Relaxed crystal structures

Cu8Ge2S9 (I-4m2), relaxed in r2SCAN:
{"group": "I-4m2", "cell": {"a": 3.73, "c": 49.004}, "sites": [["S", "2a", 0, 0, 0], ["Cu", "4f", 0, 0.5, 0.0297], ["Cu", "4f", 0, 0.5, 0.9666], ["S", "4e", 0, 0, 0.4408], ["Cu", "4f", 0, 0.5, 0.0883], ["S", "4e", 0, 0, 0.1128], ["Cu", "4f", 0, 0.5, 0.8619], ["S", "4e", 0, 0, 0.3346], ["Ge", "4f", 0, 0.5, 0.1944], ["S", "4e", 0, 0, 0.2212]]}

NaCu4S4 (P-3m1), relaxed in r2SCAN:
{"group": "P-3m1", "cell": {"a": 3.796, "c": 12.086}, "sites": [["Na", "1a", 0, 0, 0], ["S", "2d", "1/3", "2/3", 0.1595], ["Cu", "2d", "2/3", "1/3", 0.1865], ["Cu", "2d", "1/3", "2/3", 0.353], ["S", "2c", 0, 0, 0.4128]]}

CuS (R-3m), relaxed in r2SCAN:
{"group": "R-3m", "cell": {"a": 3.754, "c": 17.679}, "sites": [["S", "6c", 0, 0, 0.2512], ["Cu", "6c", 0, 0, 0.3844]]}

NaCu3S3 (P-6m2), relaxed in r2SCAN:
{"group": "P-6m2", "cell": {"a": 3.825, "c": 18.93}, "sites": [["S", "1c", "1/3", "2/3", 0], ["Cu", "1e", "2/3", "1/3", 0], ["Na", "2g", 0, 0, 0.1118], ["S", "2i", "2/3", "1/3", 0.2055], ["Cu", "2h", "1/3", "2/3", 0.2377], ["Cu", "2i", "2/3", "1/3", 0.333], ["S", "2h", "1/3", "2/3", 0.3636], ["Cu", "1d", "1/3", "2/3", 0.5], ["S", "1b", 0, 0, 0.5]]}

NaCu3S3 (P-6m2), relaxed in PBEsol:
{"group": "P-6m2", "cell": {"a": 3.804, "c": 18.525}, "sites": [["S", "1c", "1/3", "2/3", 0], ["Cu", "1e", "2/3", "1/3", 0], ["Na", "2g", 0, 0, 0.1138], ["S", "2i", "2/3", "1/3", 0.2116], ["Cu", "2h", "1/3", "2/3", 0.2409], ["Cu", "2i", "2/3", "1/3", 0.3384], ["S", "2h", "1/3", "2/3", 0.3719], ["Cu", "1d", "1/3", "2/3", 0.5], ["S", "1b", 0, 0, 0.5]]}

Na2Cu5S5 (P3m1), relaxed in r2SCAN:
{"group": "P3m1", "cell": {"a": 3.768, "c": 16.875}, "sites": [["S", "1b", "1/3", "2/3", 0], ["Cu", "1c", "2/3", "1/3", -0.0023], ["Na", "1a", 0, 0, 0.1252], ["S", "1c", "2/3", "1/3", 0.2349], ["Cu", "1b", "1/3", "2/3", 0.2636], ["Cu", "1c", "2/3", "1/3", 0.3767], ["S", "1a", 0, 0, 0.4186], ["Cu", "1a", 0, 0, 0.5511], ["S", "1b", "1/3", "2/3", 0.5899], ["Cu", "1b", "1/3", "2/3", 0.7233], ["S", "1c", "2/3", "1/3", 0.7643], ["Na", "1a", 0, 0, 0.8682]]}

Li2Cu5S5 (P3m1), relaxed in r2SCAN:
{"group": "P3m1", "cell": {"a": 3.735, "c": 15.523}, "sites": [["S", "1b", "1/3", "2/3", 0], ["Cu", "1c", "2/3", "1/3", 0.9605], ["Li", "1a", 0, 0, 0.1018], ["S", "1c", "2/3", "1/3", 0.212], ["Cu", "1b", "1/3", "2/3", 0.2426], ["Cu", "1c", "2/3", "1/3", 0.3656], ["S", "1a", 0, 0, 0.4134], ["Cu", "1a", 0, 0, 0.5578], ["S", "1b", "1/3", "2/3", 0.6018], ["Cu", "1b", "1/3", "2/3", 0.7442], ["S", "1c", "2/3", "1/3", 0.7987], ["Li", "1a", 0, 0, 0.868]]}

LiCuS (P63mc), relaxed in r2SCAN:
{"group": "P6_3mc", "cell": {"a": 3.867, "c": 6.317}, "sites": [["S", "2b", "1/3", "2/3", 0], ["Cu", "2b", "1/3", "2/3", 0.3803], ["Li", "2a", 0, 0, 0.1584]]}

Li2Cu7S6 (P3m1), relaxed in r2SCAN:
{"group": "P3m1", "cell": {"a": 3.786, "c": 18.668}, "sites": [["S", "1a", 0, 0, 0], ["Cu", "1b", "1/3", "2/3", 0.0476], ["Li", "1c", "2/3", "1/3", 0.1282], ["S", "1b", "1/3", "2/3", 0.1721], ["Cu", "1a", 0, 0, 0.2211], ["S", "1a", 0, 0, 0.3397], ["Cu", "1b", "1/3", "2/3", 0.3743], ["S", "1b", "1/3", "2/3", 0.5032], ["Cu", "1c", "2/3", "1/3", 0.4867], ["Cu", "1b", "1/3", "2/3", 0.6298], ["S", "1a", 0, 0, 0.6617], ["Cu", "1a", 0, 0, 0.7799], ["S", "1c", "2/3", "1/3", 0.8283], ["Li", "1b", "1/3", "2/3", 0.8727], ["Cu", "1c", "2/3", "1/3", 0.9531]]}

LiCu2S2 (P3m1), relaxed in r2SCAN:
{"group": "P3m1", "cell": {"a": 3.753, "c": 19.005}, "sites": [["S", "1c", "2/3", "1/3", 0], ["Li", "1a", 0, 0, 0.0541], ["Cu", "1c", "2/3", "1/3", 0.1288], ["S", "1b", "1/3", "2/3", 0.164], ["Li", "1a", 0, 0, 0.2371], ["Cu", "1b", "1/3", "2/3", 0.3344], ["S", "1c", "2/3", "1/3", 0.3416], ["Li", "1a", 0, 0, 0.4372], ["S", "1b", "1/3", "2/3", 0.5184], ["Cu", "1c", "2/3", "1/3", 0.5457], ["Cu", "1b", "1/3", "2/3", 0.6443], ["S", "1a", 0, 0, 0.6831], ["Cu", "1a", 0, 0, 0.8021], ["S", "1b", "1/3", "2/3", 0.8388], ["Cu", "1b", "1/3", "2/3", 0.9549]]}

Li3Cu5S5 (P3m1), relaxed in r2SCAN:
{"group": "P3m1", "cell": {"a": 3.787, "c": 16.141}, "sites": [["S", "1c", "2/3", "1/3", 0], ["Li", "1a", 0, 0, 0.0564], ["Cu", "1c", "2/3", "1/3", 0.1464], ["S", "1b", "1/3", "2/3", 0.1947], ["Li", "1a", 0, 0, 0.2641], ["Cu", "1b", "1/3", "2/3", 0.3529], ["S", "1c", "2/3", "1/3", 0.389], ["Li", "1a", 0, 0, 0.4696], ["Cu", "1c", "2/3", "1/3", 0.6303], ["S", "1a", 0, 0, 0.6181], ["Cu", "1a", 0, 0, 0.7667], ["S", "1b", "1/3", "2/3", 0.809], ["Cu", "1b", "1/3", "2/3", 0.9453]]}

Na2Cu7S6 (P3m1), relaxed in r2SCAN:
{"group": "P3m1", "cell": {"a": 3.777, "c": 20.52}, "sites": [["S", "1b", "1/3", "2/3", 0], ["Cu", "1c", "2/3", "1/3", 1.0141], ["Cu", "1a", 0, 0, 0.0765], ["Cu", "1b", "1/3", "2/3", 0.1634], ["S", "1a", 0, 0, 0.184], ["Na", "1c", "2/3", "1/3", 0.2782], ["S", "1b", "1/3", "2/3", 0.3687], ["Cu", "1a", 0, 0, 0.3923], ["Cu", "1b", "1/3", "2/3", 0.4844], ["S", "1c", "2/3", "1/3", 0.5206], ["Cu", "1c", "2/3", "1/3", 0.6298], ["S", "1b", "1/3", "2/3", 0.6649], ["Cu", "1b", "1/3", "2/3", 0.7748], ["S", "1c", "2/3", "1/3", 0.81], ["Na", "1a", 0, 0, 0.8937]]}

Li2Cu3S3 (P-6m2), relaxed in r2SCAN:
{"group": "P-6m2", "cell": {"a": 3.857, "c": 20.298}, "sites": [["S", "1c", "1/3", "2/3", 0], ["Cu", "1e", "2/3", "1/3", 0], ["Li", "2g", 0, 0, 0.0803], ["Li", "2h", "1/3", "2/3", 0.1869], ["S", "2g", 0, 0, 0.1931], ["Cu", "2i", "2/3", "1/3", 0.248], ["S", "2i", "2/3", "1/3", 0.3552], ["Cu", "2h", "1/3", "2/3", 0.3812], ["S", "1d", "1/3", "2/3", 0.5], ["Cu", "1b", 0, 0, 0.5]]}

Li4Cu6PS5 (P-6m2), relaxed in r2SCAN:
{"group": "P-6m2", "cell": {"a": 3.832, "c": 19.616}, "sites": [["P", "1c", "1/3", "2/3", 0], ["Cu", "1e", "2/3", "1/3", 0], ["Li", "2g", 0, 0, 0.0697], ["Li", "2h", "1/3", "2/3", 0.1538], ["S", "2g", 0, 0, 0.1919], ["Cu", "2i", "2/3", "1/3", 0.2366], ["S", "2i", "2/3", "1/3", 0.3497], ["Cu", "2h", "1/3", "2/3", 0.3782], ["S", "1d", "1/3", "2/3", 0.5], ["Cu", "1b", 0, 0, 0.5]]}

Li4Cu7S7 (P3m1), relaxed in r2SCAN:
{"group": "P3m1", "cell": {"a": 3.783, "c": 22.447}, "sites": [["S", "1c", "2/3", "1/3", 0], ["Li", "1a", 0, 0, 0.0404], ["Cu", "1c", "2/3", "1/3", 0.1055], ["S", "1b", "1/3", "2/3", 0.14], ["Li", "1a", 0, 0, 0.1898], ["Cu", "1b", "1/3", "2/3", 0.2537], ["S", "1c", "2/3", "1/3", 0.2798], ["Li", "1a", 0, 0, 0.3375], ["S", "1a", 0, 0, 0.4445], ["Cu", "1c", "2/3", "1/3", 0.454], ["Cu", "1a", 0, 0, 0.5499], ["S", "1b", "1/3", "2/3", 0.5806], ["Cu", "1b", "1/3", "2/3", 0.68], ["S", "1c", "2/3", "1/3", 0.7113], ["Li", "1a", 0, 0, 0.7741], ["S", "1b", "1/3", "2/3", 0.8565], ["Cu", "1c", "2/3", "1/3", 0.8704], ["Cu", "1b", "1/3", "2/3", 0.9588]]}

Li4Cu7S7 (P3m1), relaxed in r2SCAN:
{"group": "P3m1", "cell": {"a": 3.777, "c": 22.112}, "sites": [["S", "1c", "2/3", "1/3", 0], ["Li", "1a", 0, 0, 0.0435], ["Cu", "1c", "2/3", "1/3", 0.108], ["S", "1b", "1/3", "2/3", 0.1424], ["Li", "1a", 0, 0, 0.195], ["Cu", "1b", "1/3", "2/3", 0.2612], ["S", "1c", "2/3", "1/3", 0.2854], ["Li", "1a", 0, 0, 0.352], ["Cu", "1c", "2/3", "1/3", 0.4373], ["S", "1b", "1/3", "2/3", 0.439], ["Li", "1a", 0, 0, 0.523], ["S", "1c", "2/3", "1/3", 0.5911], ["Cu", "1b", "1/3", "2/3", 0.6136], ["Cu", "1c", "2/3", "1/3", 0.6994], ["S", "1a", 0, 0, 0.7305], ["Cu", "1a", 0, 0, 0.8324], ["S", "1b", "1/3", "2/3", 0.8612], ["Cu", "1b", "1/3", "2/3", 0.9611]]}

Li2Cu5S5 (P3m1), relaxed in r2SCAN:
{"group": "P3m1", "cell": {"a": 3.752, "c": 30.871}, "sites": [["S", "1c", "2/3", "1/3", 0], ["Li", "1a", 0, 0, 0.0307], ["Cu", "1c", "2/3", "1/3", 0.0772], ["S", "1b", "1/3", "2/3", 0.1024], ["Li", "1a", 0, 0, 0.1397], ["Cu", "1b", "1/3", "2/3", 0.1869], ["S", "1c", "2/3", "1/3", 0.2049], ["Li", "1a", 0, 0, 0.253], ["Cu", "1c", "2/3", "1/3", 0.3144], ["S", "1b", "1/3", "2/3", 0.3152], ["Li", "1a", 0, 0, 0.3761], ["S", "1c", "2/3", "1/3", 0.4242], ["Cu", "1b", "1/3", "2/3", 0.4418], ["Cu", "1c", "2/3", "1/3", 0.5018], ["S", "1a", 0, 0, 0.5251], ["Cu", "1a", 0, 0, 0.5976], ["S", "1b", "1/3", "2/3", 0.6191], ["Cu", "1b", "1/3", "2/3", 0.6917], ["S", "1c", "2/3", "1/3", 0.7124], ["Cu", "1c", "2/3", "1/3", 0.785], ["S", "1a", 0, 0, 0.806], ["Cu", "1a", 0, 0, 0.8789], ["S", "1b", "1/3", "2/3", 0.8999], ["Cu", "1b", "1/3", "2/3", 0.9714]]}

Li2Cu5S5 (P3m1), relaxed in PBEsol:
{"group": "P3m1", "cell": {"a": 3.724, "c": 30.437}, "sites": [["S", "1c", "2/3", "1/3", 0], ["Li", "1a", 0, 0, 0.0323], ["Cu", "1c", "2/3", "1/3", 0.0779], ["S", "1b", "1/3", "2/3", 0.1027], ["Li", "1a", 0, 0, 0.141], ["Cu", "1b", "1/3", "2/3", 0.1868], ["S", "1c", "2/3", "1/3", 0.2052], ["Li", "1a", 0, 0, 0.254], ["Cu", "1c", "2/3", "1/3", 0.3144], ["S", "1b", "1/3", "2/3", 0.3151], ["Li", "1a", 0, 0, 0.3752], ["S", "1c", "2/3", "1/3", 0.4231], ["Cu", "1b", "1/3", "2/3", 0.4429], ["Cu", "1c", "2/3", "1/3", 0.4999], ["S", "1a", 0, 0, 0.5243], ["Cu", "1a", 0, 0, 0.5972], ["S", "1b", "1/3", "2/3", 0.6185], ["Cu", "1b", "1/3", "2/3", 0.6916], ["S", "1c", "2/3", "1/3", 0.7123], ["Cu", "1c", "2/3", "1/3", 0.7854], ["S", "1a", 0, 0, 0.8062], ["Cu", "1a", 0, 0, 0.8796], ["S", "1b", "1/3", "2/3", 0.9005], ["Cu", "1b", "1/3", "2/3", 0.9728]]}

Na2Cu5S5 (P63/mmc), relaxed in r2SCAN:
{"group": "P6_3/mmc", "cell": {"a": 3.757, "c": 33.77}, "sites": [["Cu", "4f", "1/3", "2/3", 0.0259], ["S", "4f", "1/3", "2/3", 0.9539], ["Na", "4e", 0, 0, 0.1032], ["S", "4f", "1/3", "2/3", 0.1584], ["Cu", "4f", "1/3", "2/3", 0.8209], ["S", "2d", "1/3", "2/3", 0.75], ["Cu", "2b", 0, 0, 0.25]]}

Na2Cu5S5 (R3m), relaxed in r2SCAN:
{"group": "R3m", "cell": {"a": 3.745, "c": 50.563}, "sites": [["S", "3a", 0, 0, 0.3333], ["Cu", "3a", 0, 0, 0.6802], ["Cu", "3a", 0, 0, 0.3814], ["S", "3a", 0, 0, 0.7289], ["Na", "3a", 0, 0, 0.0986], ["S", "3a", 0, 0, 0.4706], ["Cu", "3a", 0, 0, 0.8133], ["Cu", "3a", 0, 0, 0.5178], ["S", "3a", 0, 0, 0.1991], ["Cu", "3a", 0, 0, 0.2439], ["S", "3a", 0, 0, 0.5915], ["Na", "3a", 0, 0, 0.9616]]}

Na2Cu5S5 (P-6m2), relaxed in r2SCAN:
{"group": "P-6m2", "cell": {"a": 3.818, "c": 16.156}, "sites": [["S", "1c", "1/3", "2/3", 0], ["Cu", "1e", "2/3", "1/3", 0], ["Na", "2g", 0, 0, 0.13], ["S", "2i", "2/3", "1/3", 0.245], ["Cu", "2h", "1/3", "2/3", 0.2667], ["Cu", "2i", "2/3", "1/3", 0.3895], ["S", "2g", 0, 0, 0.4344]]}
